Relaxed structures from a DFT study of Mn on Al's site in InAl7N8 (Cm)

They can include metastable forms and reference structures, such as a clean host or a free molecule. Learned potentials proposed many of the starting structures, and made any amorphous part.

A periodic cell (Al27In4MnN32, charge +4), relaxed in r2SCAN:
64
Lattice="-5.0701 6.3149 5.4776 5.0701 6.3149 -5.4776 -5.1002 6.3149 -5.4806" pbc="T T T"
Al -0.027 10.949 -8.254
N -0.742 9.462 -7.436
Mn -2.521 12.629 -7.316
N -0.761 12.63 -7.305
Al -2.593 9.395 -7.249
N -2.94 12.63 -5.658
N -2.952 6.315 -5.479
Al -0.044 6.316 -5.453
N 1.907 6.317 -5.46
In 0.009 9.472 -5.483
N 2.113 9.465 -5.457
N -3.178 9.46 -5.449
N -3.178 15.799 -5.449
Al 2.575 7.868 -4.617
N -0.653 7.785 -4.455
Al -2.544 7.874 -4.513
N -5.754 7.997 -4.486
N -5.736 10.94 -4.468
Al -2.536 10.954 -4.489
N -0.696 11.161 -4.474
N -5.735 14.322 -4.468
Al -2.535 14.308 -4.488
N -5.754 17.265 -4.485
Al -5.098 7.997 -2.777
N -3.212 4.726 -2.705
Al -0.117 4.762 -2.707
N -3.213 7.905 -2.704
Al -0.118 7.869 -2.706
N -3.188 11.035 -2.728
Al -5.1 11.053 -2.718
Al -0.026 11.072 -2.715
Al -5.1 14.208 -2.718
N -3.188 14.225 -2.727
N 1.964 4.877 -2.633
N 1.964 7.753 -2.631
N -5.812 9.485 -1.957
N -0.718 12.63 -1.962
N -0.747 6.315 -1.945
Al -2.513 3.158 -1.819
N -0.575 3.17 -1.821
Al -2.64 6.315 -1.818
Al -2.514 9.474 -1.818
N -0.575 9.461 -1.821
Al -7.663 9.551 -1.772
Al -7.583 12.63 -1.836
N -5.669 12.631 -1.82
Al -2.6 12.63 -1.845
Al -0.025 3.158 0.024
N -3.17 6.316 0.033
In -0.082 6.314 0.002
In -5.062 9.475 -0.005
N -2.958 9.481 0.022
Al -0.026 9.474 0.024
In -10.121 12.631 -0.029
Al -5.078 6.315 0.128
Al -2.495 11.079 0.859
Al -2.535 4.727 0.961
N -5.766 7.785 1.003
Al -2.535 7.904 0.961
Al -7.614 11.071 0.963
N -5.722 11.161 1.022
N -3.181 4.741 2.755
Al -5.096 7.874 2.762
N -3.181 7.89 2.755

A periodic cell (Al27In4MnN32, charge +2, atomic moments summing to 1.9 μB), relaxed in r2SCAN:
64
Lattice="-5.0701 6.3149 5.4776 5.0701 6.3149 -5.4776 -5.1002 6.3149 -5.4806" pbc="T T T"
Al -0.04 10.985 -8.233
N -0.736 9.462 -7.437
Al -2.602 9.431 -7.266
Mn -2.527 12.63 -7.308
N -0.686 12.63 -7.302
Al -2.602 15.829 -7.265
N -2.961 12.63 -5.565
N -2.965 6.316 -5.474
N 1.912 6.315 -5.463
In 0.002 9.467 -5.483
N 2.109 9.465 -5.461
Al -0.044 6.316 -5.447
Al -5.125 9.472 -5.448
N -3.173 9.463 -5.447
Al -0.035 12.631 -5.386
Al -5.125 15.788 -5.448
N -3.174 15.798 -5.447
Al 2.559 7.873 -4.576
N -0.661 7.785 -4.457
Al -2.549 7.882 -4.517
N -5.756 7.998 -4.481
N -5.746 10.943 -4.471
Al -2.534 10.994 -4.516
N -0.679 11.154 -4.468
N -5.747 14.317 -4.471
Al -2.534 14.266 -4.516
N -5.755 17.262 -4.481
Al -5.111 7.961 -2.755
N -3.21 4.725 -2.704
Al -0.075 4.764 -2.711
N 1.923 4.818 -2.67
N 1.923 7.813 -2.67
N -3.21 7.905 -2.704
Al -0.075 7.868 -2.711
Al -5.102 11.046 -2.725
N -3.186 11.037 -2.731
Al -0.022 11.068 -2.72
Al -5.102 14.215 -2.725
N -3.186 14.224 -2.732
N -5.807 9.484 -1.959
N -0.717 12.63 -1.964
N -0.742 6.316 -1.949
Al -2.509 3.157 -1.823
N -0.577 3.168 -1.82
Al -2.627 6.316 -1.818
Al -2.509 9.474 -1.823
N -0.578 9.464 -1.819
Al -7.581 12.63 -1.829
N -5.666 12.63 -1.82
Al -2.602 12.631 -1.842
N -3.176 6.315 0.029
In -0.036 6.315 -0.004
In -5.069 9.479 -0.005
N -2.962 9.481 0.016
In -10.137 12.63 -0.023
Al -2.511 11.073 0.901
Al -2.535 4.731 0.956
N -5.749 7.792 1.01
Al -2.535 7.9 0.956
Al -7.619 11.065 0.96
N -5.732 11.162 1.02
N -3.175 4.743 2.761
Al -5.092 7.878 2.757
N -3.175 7.888 2.761

A periodic cell (Al27In4MnN32, atomic moments summing to 3.7 μB), relaxed in r2SCAN:
64
Lattice="-5.0701 6.3149 5.4776 5.0701 6.3149 -5.4776 -5.1002 6.3149 -5.4806" pbc="T T T"
Al -0.041 11.014 -8.206
N -0.741 9.466 -7.438
Al -2.632 9.458 -7.312
Mn -2.503 12.631 -7.279
N -0.556 12.631 -7.259
Al -2.632 15.802 -7.312
N -2.993 6.316 -5.476
N 1.909 6.315 -5.455
N -3.174 9.472 -5.452
In 0.001 9.469 -5.487
N 2.108 9.489 -5.483
In -5.075 12.63 -5.505
N -3.175 15.789 -5.452
Al -0.044 6.315 -5.444
Al -5.126 9.476 -5.444
N -2.952 12.63 -5.387
Al -0.024 12.63 -5.401
Al -5.127 15.785 -5.445
N -0.688 7.785 -4.478
Al -2.561 7.889 -4.532
Al 2.527 7.905 -4.538
N -5.762 8.005 -4.468
N -5.747 10.952 -4.473
Al -2.536 11.024 -4.5
N -0.662 11.15 -4.456
Al -2.536 14.236 -4.5
N -5.747 14.309 -4.473
N -5.762 17.255 -4.469
N 1.862 4.667 -2.772
N 1.863 7.964 -2.772
N -3.196 4.725 -2.718
Al -0.028 4.742 -2.742
Al -5.111 7.932 -2.728
N -3.196 7.906 -2.717
Al -0.028 7.889 -2.742
Al -5.107 11.038 -2.725
N -3.192 11.027 -2.704
Al -0.015 11.068 -2.714
Al -5.107 14.222 -2.726
N -3.193 14.235 -2.704
N -0.714 6.315 -1.974
N -5.812 9.48 -1.96
N -0.726 12.631 -1.961
Al -2.506 3.165 -1.826
N -0.589 3.158 -1.815
Al -2.606 6.315 -1.826
Al -2.506 9.466 -1.826
N -0.589 9.473 -1.815
Al -7.588 12.63 -1.826
N -5.668 12.631 -1.819
Al -2.614 12.631 -1.827
N -3.15 6.316 0.028
In -5.069 9.477 -0.009
N -2.962 9.457 -0.005
Al -2.544 11.04 0.94
Al -7.631 11.057 0.945
Al -2.531 4.741 0.957
N -5.732 7.796 1.022
Al -2.531 7.891 0.957
N -5.758 11.161 0.999
N -3.173 4.771 2.764
Al -5.085 7.878 2.763
N -3.173 7.86 2.764
In -5.071 6.316 5.471

A periodic cell (Al27In4MnN32, charge -2, atomic moments summing to 3.9 μB), relaxed in r2SCAN:
64
Lattice="-5.0701 6.3149 5.4776 5.0701 6.3149 -5.4776 -5.1002 6.3149 -5.4806" pbc="T T T"
Al -0.019 11.043 -8.192
Mn -2.467 12.631 -7.561
N -0.739 9.472 -7.434
Al -2.637 9.46 -7.308
N -0.357 12.63 -7.259
Al -2.638 15.801 -7.307
N -3.012 6.316 -5.468
Al -0.06 6.315 -5.459
In 5.037 6.315 -5.456
N 2.128 9.45 -5.454
Al -5.117 9.493 -5.451
N -3.168 9.476 -5.452
In 0.026 9.462 -5.478
In -5.027 12.63 -5.529
Al -5.118 15.768 -5.451
N -3.169 15.786 -5.452
N -2.967 12.631 -5.356
Al -0.026 12.63 -5.424
N -0.709 7.782 -4.491
Al 2.562 7.798 -4.451
Al -2.573 7.9 -4.528
N -5.711 8.042 -4.47
N -5.75 10.957 -4.476
Al -2.541 11.058 -4.521
N -0.654 11.147 -4.451
Al -2.541 14.203 -4.522
N -5.749 14.303 -4.476
N -5.712 17.219 -4.469
N 1.769 4.559 -2.777
N 1.769 8.072 -2.777
N -3.163 4.695 -2.713
Al -0.064 4.73 -2.739
Al -5.089 7.903 -2.715
N -3.163 7.936 -2.713
Al -0.064 7.9 -2.739
Al -5.11 11.032 -2.733
N -3.2 11.021 -2.709
Al -0.019 11.067 -2.71
Al -5.11 14.228 -2.733
N -3.199 14.24 -2.709
N -0.749 6.315 -1.974
N -5.809 9.473 -1.957
N -0.736 12.63 -1.955
Al -2.511 3.142 -1.804
N -0.612 3.138 -1.804
Al -2.653 6.315 -1.81
Al -2.512 9.489 -1.804
N -0.612 9.493 -1.804
Al -7.604 12.631 -1.818
N -5.691 12.63 -1.832
Al -2.634 12.63 -1.846
In -5.045 9.484 0
N -2.943 9.496 0.024
N -3.216 12.63 -0.043
N -3.132 6.316 0.064
Al -7.643 11.046 0.95
Al -2.525 4.726 0.963
N -5.724 7.799 1.026
Al -2.525 7.905 0.963
Al -2.509 11.147 1.026
N -5.779 11.164 0.987
N -3.177 4.782 2.776
N -3.177 7.85 2.776
Al -5.089 7.878 2.768

A periodic cell (Al27In4MnN32, charge -1, atomic moments summing to 4.5 μB), relaxed in r2SCAN:
64
Lattice="-5.0701 6.3149 5.4776 5.0701 6.3149 -5.4776 -5.1002 6.3149 -5.4806" pbc="T T T"
Al -0.016 11.036 -8.197
N -0.74 9.475 -7.441
Al -2.636 9.466 -7.317
Mn -2.507 12.63 -7.338
N -0.407 12.631 -7.281
Al -2.635 15.795 -7.317
N -2.995 6.315 -5.473
In 5.064 6.316 -5.477
N -3.175 9.475 -5.452
In -0.002 9.479 -5.488
N 2.105 9.496 -5.486
In -5.076 12.629 -5.505
N -3.175 15.786 -5.452
Al -0.037 6.316 -5.443
N 1.913 6.316 -5.449
Al -5.126 9.476 -5.442
Al -0.023 12.63 -5.433
Al -5.126 15.784 -5.441
N -3.008 12.63 -5.324
N -0.688 7.786 -4.489
Al -2.556 7.896 -4.536
Al 2.525 7.916 -4.525
N -5.758 8.008 -4.463
N -5.756 10.943 -4.465
Al -2.551 11.051 -4.5
N -0.665 11.157 -4.455
Al -2.551 14.21 -4.5
N -5.755 14.317 -4.465
N -5.758 17.253 -4.463
N 1.822 4.61 -2.802
N 1.822 8.021 -2.802
N -3.168 4.705 -2.731
Al -0.037 4.738 -2.741
Al -5.087 7.911 -2.72
N -3.168 7.927 -2.73
Al -0.037 7.893 -2.741
Al -5.106 11.032 -2.724
N -3.195 11.024 -2.689
Al -0.016 11.07 -2.716
Al -5.106 14.229 -2.723
N -3.195 14.237 -2.689
N -0.732 6.315 -1.976
N -5.81 9.471 -1.963
N -0.728 12.63 -1.956
N -0.595 3.146 -1.807
Al -2.503 3.161 -1.826
Al -2.635 6.315 -1.829
Al -2.502 9.47 -1.826
N -0.595 9.485 -1.807
Al -7.589 12.63 -1.821
N -5.668 12.631 -1.818
Al -2.617 12.63 -1.824
N -3.134 6.316 0.044
In -5.072 9.467 -0.01
N -2.965 9.451 -0.009
Al -7.625 11.049 0.941
Al -2.53 4.742 0.962
N -5.734 7.789 1.023
Al -2.53 7.89 0.962
Al -2.545 11.03 0.952
N -5.757 11.16 0.988
N -3.174 4.777 2.771
Al -5.086 7.876 2.762
N -3.173 7.854 2.771

A periodic cell (Al27In4MnN32, charge +1, atomic moments summing to 2.8 μB), relaxed in r2SCAN:
64
Lattice="-5.0701 6.3149 5.4776 5.0701 6.3149 -5.4776 -5.1002 6.3149 -5.4806" pbc="T T T"
Al -0.044 11.008 -8.215
N -0.742 9.469 -7.439
Al -2.618 9.46 -7.288
Mn -2.539 12.63 -7.291
N -0.634 12.631 -7.256
Al -2.618 15.8 -7.287
N -2.981 6.316 -5.478
Al -0.044 6.315 -5.45
N 1.91 6.316 -5.468
In 0.002 9.469 -5.488
N 2.11 9.478 -5.471
In -5.086 12.63 -5.493
Al -5.124 9.48 -5.445
N -3.173 9.476 -5.45
N -2.934 12.631 -5.445
Al -0.034 12.63 -5.391
Al -5.124 15.781 -5.445
N -3.173 15.785 -5.449
Al 2.544 7.885 -4.569
N -0.679 7.784 -4.474
Al -2.557 7.887 -4.529
N -5.757 8.003 -4.474
N -5.746 10.951 -4.472
Al -2.529 11.016 -4.496
N -0.664 11.148 -4.456
Al -2.529 14.245 -4.496
N -5.746 14.309 -4.472
N -5.757 17.258 -4.474
N -3.206 4.73 -2.713
Al -0.056 4.762 -2.734
N 1.887 4.776 -2.748
Al -5.114 7.939 -2.737
N -3.206 7.902 -2.713
Al -0.056 7.868 -2.734
N 1.888 7.854 -2.747
Al -5.106 11.039 -2.725
N -3.189 11.027 -2.709
Al -0.017 11.063 -2.716
Al -5.106 14.221 -2.725
N -3.189 14.234 -2.709
N -0.732 6.315 -1.956
N -5.813 9.477 -1.961
N -0.719 12.63 -1.965
Al -2.507 3.167 -1.824
N -0.579 3.17 -1.819
Al -2.618 6.316 -1.816
Al -2.507 9.465 -1.824
N -0.579 9.461 -1.819
Al -7.583 12.63 -1.828
N -5.668 12.63 -1.821
Al -2.607 12.631 -1.838
N -3.166 6.316 0.033
In -5.068 9.477 -0.01
N -2.96 9.468 0.006
In -10.153 12.631 -0.019
Al -7.627 11.059 0.948
Al -2.527 11.061 0.909
Al -2.53 4.738 0.956
N -5.734 7.798 1.021
Al -2.53 7.893 0.956
N -5.749 11.162 1.004
N -3.173 4.747 2.764
Al -5.087 7.883 2.762
N -3.173 7.884 2.764

A periodic cell (Al27In4MnN32, charge +3, atomic moments summing to 1.2 μB), relaxed in r2SCAN:
64
Lattice="-5.0701 6.3149 5.4776 5.0701 6.3149 -5.4776 -5.1002 6.3149 -5.4806" pbc="T T T"
Al -0.037 10.985 -8.228
N -0.737 9.462 -7.436
Al -2.603 9.431 -7.267
Mn -2.527 12.631 -7.31
N -0.69 12.63 -7.303
Al -2.603 15.83 -7.267
N -2.95 12.63 -5.572
N -2.952 6.315 -5.47
N 1.915 6.316 -5.457
Al -5.122 9.474 -5.455
In 0 9.47 -5.487
N 2.111 9.463 -5.457
Al -5.122 15.786 -5.455
Al -0.037 6.315 -5.45
N -3.173 9.465 -5.45
Al -0.028 12.63 -5.39
N -3.173 15.797 -5.45
Al 2.558 7.873 -4.572
N -0.661 7.782 -4.459
Al -2.555 7.896 -4.51
N -5.748 8 -4.481
N -5.744 10.941 -4.471
Al -2.543 10.991 -4.514
N -0.683 11.158 -4.471
N -5.744 14.319 -4.471
Al -2.543 14.271 -4.514
N -5.748 17.26 -4.481
Al -5.108 7.961 -2.75
N -3.209 4.724 -2.703
Al -0.078 4.762 -2.708
N 1.926 4.823 -2.672
N 1.926 7.808 -2.672
N -3.209 7.908 -2.703
Al -0.078 7.869 -2.708
Al -5.106 11.044 -2.723
N -3.184 11.042 -2.729
Al -0.025 11.063 -2.722
Al -5.106 14.217 -2.723
N -3.184 14.219 -2.728
N -0.738 6.315 -1.952
N -5.807 9.484 -1.958
N -0.707 12.63 -1.961
Al -2.511 3.158 -1.823
N -0.58 3.165 -1.82
Al -2.625 6.316 -1.821
Al -2.511 9.473 -1.823
N -0.58 9.466 -1.82
Al -7.59 12.63 -1.841
N -5.669 12.63 -1.816
Al -2.605 12.63 -1.835
N -3.173 6.316 0.027
In -0.04 6.316 -0.005
In -5.069 9.476 -0.009
N -2.959 9.483 0.021
In -10.146 12.631 -0.02
Al -2.512 11.074 0.905
Al -2.538 4.735 0.956
N -5.754 7.788 1.007
Al -2.537 7.896 0.956
Al -7.624 11.051 0.968
N -5.731 11.163 1.018
N -3.175 4.742 2.758
Al -5.095 7.883 2.756
N -3.176 7.89 2.757

A periodic cell (Al27In4MnN32, charge +4), relaxed in r2SCAN:
64
Lattice="-5.0701 6.3149 5.4776 5.0701 6.3149 -5.4776 -5.1002 6.3149 -5.4806" pbc="T T T"
Al -0.035 11.037 -8.199
Al -2.598 9.454 -7.386
N -0.734 9.46 -7.43
Al -2.522 12.623 -7.308
N -0.581 12.635 -7.3
Al -2.618 15.798 -7.303
In 0.022 9.528 -5.515
N 2.096 9.466 -5.456
In -5.087 12.635 -5.477
N -2.976 12.612 -5.484
N -3.163 15.807 -5.456
N 1.896 6.319 -5.444
N -2.954 6.45 -5.38
N -3.102 9.349 -5.382
Al -5.111 15.783 -5.428
N -0.859 7.793 -4.455
Mn -2.574 7.893 -4.518
Al 2.512 7.891 -4.513
N -5.78 7.99 -4.473
N -5.749 10.94 -4.474
Al -2.515 11.116 -4.465
N -0.658 11.157 -4.453
Al -2.553 14.205 -4.525
N -5.753 14.317 -4.469
N -5.75 17.25 -4.46
N -3.136 7.897 -2.865
N -3.195 4.7 -2.699
N 1.9 4.744 -2.702
Al -0.007 4.756 -2.716
Al -5.205 7.9 -2.737
N 1.875 7.882 -2.716
Al -5.107 11.028 -2.731
N -3.195 11.045 -2.709
Al 0.008 11.076 -2.712
Al -5.089 14.225 -2.738
N -3.184 14.224 -2.718
Al -0.006 7.899 -2.624
N -0.726 6.324 -1.971
N -5.789 9.467 -1.966
N -0.707 12.629 -1.958
Al -7.564 12.655 -1.91
Al -2.504 3.129 -1.82
N -0.57 3.162 -1.809
Al -2.584 6.227 -1.791
N -0.578 9.488 -1.81
Al -2.461 9.572 -1.793
N -5.679 12.636 -1.812
Al -2.609 12.65 -1.826
Al -0.142 3.144 0.035
Al -5.099 6.332 0.03
N -3.152 6.321 0.015
In -5.083 9.462 -0.006
N -2.972 9.475 -0.005
Al -5.074 12.563 -0.026
In -0.079 12.615 -0.004
Al -2.526 7.895 0.934
Al -2.536 4.742 0.963
N -5.749 7.785 1.013
Al -7.614 10.98 1.017
Al -2.543 11.046 0.964
N -5.758 11.187 1.011
Al -5.092 7.88 2.75
N -3.157 4.771 2.786
N -3.181 7.876 2.756

A periodic cell (Al27In4MnN32, charge +2, atomic moments summing to 1.9 μB), relaxed in r2SCAN:
64
Lattice="-5.0701 6.3149 5.4776 5.0701 6.3149 -5.4776 -5.1002 6.3149 -5.4806" pbc="T T T"
Al -0.036 11.035 -8.202
Al -2.604 9.456 -7.354
N -0.732 9.467 -7.437
Al -2.522 12.626 -7.304
N -0.59 12.635 -7.299
Al -2.623 15.794 -7.303
In 0.004 9.505 -5.5
N 2.096 9.467 -5.457
In -5.089 12.63 -5.481
N -2.978 12.617 -5.474
N -3.168 15.804 -5.452
N 1.888 6.321 -5.442
N -2.964 6.381 -5.423
N -3.146 9.413 -5.415
Al -0.036 12.64 -5.442
Al -5.12 15.788 -5.436
N -0.775 7.79 -4.463
Mn -2.565 7.901 -4.526
Al 2.522 7.89 -4.515
N -5.772 7.993 -4.47
N -5.755 10.94 -4.468
Al -2.521 11.091 -4.482
N -0.657 11.161 -4.459
Al -2.548 14.207 -4.521
N -5.753 14.318 -4.47
N -5.756 17.259 -4.466
N -3.165 7.905 -2.789
N -3.192 4.707 -2.705
N 1.901 4.744 -2.702
Al -0.012 4.75 -2.716
Al -5.158 7.905 -2.734
Al -0.028 7.885 -2.667
N 1.873 7.879 -2.716
Al -5.106 11.03 -2.726
N -3.191 11.043 -2.708
Al -0.006 11.077 -2.715
Al -5.094 14.226 -2.734
N -3.186 14.228 -2.713
N -0.719 6.313 -1.961
N -5.8 9.467 -1.965
N -0.716 12.632 -1.954
Al -7.568 12.652 -1.872
Al -2.504 3.144 -1.819
N -0.577 3.157 -1.806
Al -2.588 6.263 -1.813
Al -2.477 9.528 -1.814
N -0.579 9.483 -1.814
N -5.671 12.632 -1.817
Al -2.614 12.644 -1.821
Al -0.092 3.149 0.041
N -3.154 6.322 0.014
In -5.081 9.465 -0.006
N -2.969 9.47 -0.008
Al -5.11 12.586 0.007
In -0.032 12.626 -0.005
Al -2.529 7.896 0.939
Al -2.538 4.744 0.96
N -5.744 7.784 1.014
Al -7.603 11.014 0.997
Al -2.544 11.047 0.956
N -5.742 11.161 1.017
N -3.165 4.77 2.783
Al -5.092 7.878 2.751
N -3.174 7.876 2.756

A periodic cell (Al27In4MnN32, atomic moments summing to 3.7 μB), relaxed in r2SCAN:
64
Lattice="-5.0701 6.3149 5.4776 5.0701 6.3149 -5.4776 -5.1002 6.3149 -5.4806" pbc="T T T"
Al -0.034 11.041 -8.2
N -0.741 9.475 -7.44
Al -2.637 9.488 -7.318
Al -2.522 12.633 -7.301
N -0.601 12.632 -7.291
Al -2.632 15.793 -7.303
In -5.066 6.328 -5.487
N 1.917 6.319 -5.456
In -0.034 9.454 -5.478
N 2.083 9.463 -5.469
N -3.226 9.565 -5.507
In -5.09 12.624 -5.471
N -2.983 12.65 -5.471
Al -0.042 12.625 -5.438
Al -5.122 15.792 -5.437
N -3.174 15.784 -5.45
Mn -2.553 7.872 -4.524
Al 2.54 7.892 -4.522
N -5.745 8.009 -4.462
N -5.779 10.943 -4.462
Al -2.564 11.065 -4.528
N -0.681 11.151 -4.465
Al -2.548 14.214 -4.52
N -5.757 14.321 -4.467
N -5.744 17.273 -4.47
N -0.643 7.725 -4.446
N -3.189 4.726 -2.713
Al -0.018 4.752 -2.721
N 1.896 4.772 -2.725
Al -5.108 7.922 -2.707
Al -0.019 7.864 -2.687
N 1.893 7.879 -2.713
Al -5.106 11.03 -2.728
N -3.191 11.039 -2.713
Al -0.024 11.067 -2.723
Al -5.104 14.229 -2.727
N -3.191 14.232 -2.714
N -3.2 7.935 -2.606
N -5.817 9.48 -1.955
N -0.718 12.629 -1.954
N -0.722 6.305 -1.943
Al -7.577 12.625 -1.873
Al -2.515 3.159 -1.825
N -0.598 3.157 -1.82
Al -2.609 6.316 -1.805
Al -2.501 9.492 -1.802
N -0.58 9.473 -1.81
N -5.66 12.629 -1.83
Al -2.61 12.636 -1.829
N -8.014 12.567 -0.058
Al -0.035 3.176 0.03
N -3.163 6.31 0.043
In -5.063 9.456 -0.009
N -2.956 9.489 0.028
Al -5.099 12.588 0.019
Al -2.552 4.728 0.953
N -5.742 7.779 1.015
Al -2.535 7.899 0.953
Al -7.601 11.029 0.96
N -5.731 11.139 1.013
Al -2.527 11.065 0.957
N -3.184 4.748 2.755
Al -5.093 7.877 2.757
N -3.177 7.881 2.76

A periodic cell (Al27In4MnN32, charge -2, atomic moments summing to 3.9 μB), relaxed in r2SCAN:
64
Lattice="-5.0701 6.3149 5.4776 5.0701 6.3149 -5.4776 -5.1002 6.3149 -5.4806" pbc="T T T"
Al -0.039 11.033 -8.195
N -0.75 9.47 -7.438
Al -2.653 9.49 -7.343
Al -2.53 12.607 -7.278
N -0.628 12.604 -7.283
Al -2.642 15.789 -7.282
N -3.305 9.641 -5.616
N 1.935 6.303 -5.466
In -5.026 6.35 -5.471
N 2.085 9.471 -5.479
In -5.061 12.606 -5.472
In -0.063 9.461 -5.449
N -2.96 12.606 -5.438
Al -0.028 12.638 -5.447
Al -5.111 15.789 -5.427
N -3.167 15.757 -5.426
N -0.468 7.726 -4.456
Al 2.498 7.884 -4.519
N -5.783 8.016 -4.463
N -5.796 10.945 -4.46
Al -2.529 10.943 -4.475
N -0.638 11.198 -4.462
Al -2.54 14.19 -4.52
N -5.747 14.308 -4.465
N -5.736 17.271 -4.464
Mn -2.532 8.134 -4.398
N 1.891 4.773 -2.764
N -3.195 4.716 -2.714
Al -0.023 4.756 -2.739
Al -5.145 7.906 -2.7
Al 0.003 7.874 -2.71
N 1.924 7.865 -2.676
Al -5.129 11.043 -2.724
N -3.24 11.085 -2.684
Al -0.018 11.067 -2.715
Al -5.111 14.222 -2.717
N -3.196 14.23 -2.713
N -3.307 7.868 -2.499
N -5.836 9.489 -1.952
N -0.719 12.635 -1.951
N -0.72 6.308 -1.943
Al -2.474 9.461 -1.948
Al -2.53 3.159 -1.829
N -0.625 3.159 -1.848
Al -2.619 6.308 -1.805
N -0.53 9.474 -1.784
Al -7.6 12.623 -1.83
N -5.683 12.636 -1.83
Al -2.609 12.636 -1.822
N -8.035 12.525 -0.057
Al -0.061 3.178 0.012
In -5.019 9.462 -0.035
N -2.915 9.483 -0.025
Al -5.103 12.601 0.022
N -3.152 6.3 0.052
Al -2.525 7.899 0.929
Al -7.609 11.046 0.941
Al -2.51 11.059 0.922
Al -2.563 4.722 0.959
N -5.729 7.794 1
N -5.728 11.127 0.998
Al -5.097 7.878 2.748
N -3.181 7.876 2.735
N -3.183 4.738 2.755

A periodic cell (Al27In4MnN32, charge -1, atomic moments summing to 4.5 μB), relaxed in r2SCAN:
64
Lattice="-5.0701 6.3149 5.4776 5.0701 6.3149 -5.4776 -5.1002 6.3149 -5.4806" pbc="T T T"
Al -0.035 11.037 -8.201
N -0.743 9.475 -7.447
Al -2.64 9.496 -7.318
Al -2.523 12.629 -7.296
N -0.614 12.616 -7.286
Al -2.631 15.789 -7.294
In -5.068 6.328 -5.483
N 1.935 6.305 -5.466
In -0.018 9.467 -5.486
N 2.107 9.473 -5.48
N -3.242 9.633 -5.546
In -5.089 12.624 -5.481
N -2.984 12.657 -5.466
Al -0.025 6.302 -5.447
Al -0.038 12.624 -5.439
Al -5.124 15.79 -5.436
N -3.178 15.764 -5.443
N -0.509 7.765 -4.462
Mn -2.565 7.924 -4.511
Al 2.524 7.891 -4.524
N -5.758 8.013 -4.462
N -5.772 10.949 -4.46
Al -2.563 11.064 -4.537
N -0.681 11.159 -4.466
Al -2.546 14.212 -4.52
N -5.758 14.317 -4.465
N -5.75 17.264 -4.466
N -3.19 4.719 -2.712
Al -0.023 4.76 -2.73
N 1.89 4.778 -2.736
Al -5.116 7.914 -2.701
Al 0.002 7.87 -2.714
N 1.918 7.876 -2.696
Al -5.107 11.031 -2.725
N -3.19 11.031 -2.714
Al -0.024 11.062 -2.724
Al -5.108 14.225 -2.721
N -3.192 14.224 -2.714
N -3.254 7.917 -2.529
N -0.725 6.313 -1.95
N -0.72 12.628 -1.964
N -5.821 9.486 -1.95
Al -2.512 3.158 -1.828
N -0.6 3.158 -1.834
Al -2.62 6.32 -1.805
Al -2.509 9.467 -1.803
N -0.58 9.47 -1.807
Al -7.59 12.609 -1.845
N -5.662 12.627 -1.828
Al -2.604 12.625 -1.83
N -8.066 12.499 -0.074
Al -0.03 3.178 0.026
In -5.059 9.467 -0.01
N -2.954 9.484 0.038
N -3.16 6.301 0.056
Al -7.62 11.035 0.946
Al -2.543 4.723 0.956
N -5.737 7.782 1.011
Al -2.536 7.892 0.961
N -5.739 11.147 1.007
Al -2.524 11.065 0.953
N -3.186 4.733 2.746
Al -5.091 7.875 2.755
N -3.176 7.876 2.766

A periodic cell (Al27In4MnN32, charge +1, atomic moments summing to 2.8 μB), relaxed in r2SCAN:
64
Lattice="-5.0701 6.3149 5.4776 5.0701 6.3149 -5.4776 -5.1002 6.3149 -5.4806" pbc="T T T"
Al -0.035 11.039 -8.201
N -0.733 9.47 -7.437
Al -2.614 9.462 -7.326
Al -2.524 12.631 -7.3
N -0.596 12.638 -7.294
Al -2.633 15.79 -7.307
In -5.081 6.317 -5.482
In -0.009 9.48 -5.489
N 2.093 9.465 -5.467
N -2.984 12.627 -5.47
N -3.172 15.788 -5.454
N 1.896 6.318 -5.443
N -3.174 9.478 -5.419
Al -0.04 12.634 -5.439
Al -5.123 15.789 -5.437
N -0.73 7.751 -4.483
Mn -2.579 7.878 -4.524
Al 2.53 7.888 -4.522
N -5.76 7.996 -4.465
N -5.763 10.943 -4.47
Al -2.54 11.079 -4.491
N -0.667 11.157 -4.46
Al -2.55 14.207 -4.521
N -5.754 14.32 -4.467
N -5.749 17.266 -4.468
N -3.188 4.722 -2.716
Al -0.016 4.751 -2.718
N 1.899 4.752 -2.698
Al -5.134 7.921 -2.718
Al -0.037 7.88 -2.693
N 1.874 7.876 -2.721
N -3.198 7.96 -2.69
Al -5.104 11.032 -2.73
N -3.189 11.049 -2.702
Al -0.014 11.076 -2.718
Al -5.095 14.226 -2.73
N -3.184 14.232 -2.712
N -0.728 6.314 -1.963
N -5.816 9.479 -1.961
Al -7.566 12.623 -1.878
N -0.715 12.632 -1.947
Al -2.506 3.157 -1.824
N -0.578 3.159 -1.805
Al -2.607 6.303 -1.82
Al -2.493 9.517 -1.801
N -0.581 9.48 -1.816
N -5.661 12.627 -1.833
Al -2.61 12.643 -1.815
Al -0.063 3.157 0.046
N -3.16 6.322 0.023
In 0.006 6.317 -0.007
In -5.07 9.456 -0.009
N -2.961 9.483 0.019
N -8 12.611 -0.025
Al -5.112 12.587 0.005
Al -2.541 4.737 0.948
N -5.744 7.781 1.018
Al -2.531 7.899 0.951
Al -7.598 11.017 0.967
N -5.73 11.146 1.014
Al -2.535 11.058 0.965
N -3.175 4.753 2.756
Al -5.09 7.876 2.758
N -3.173 7.874 2.765
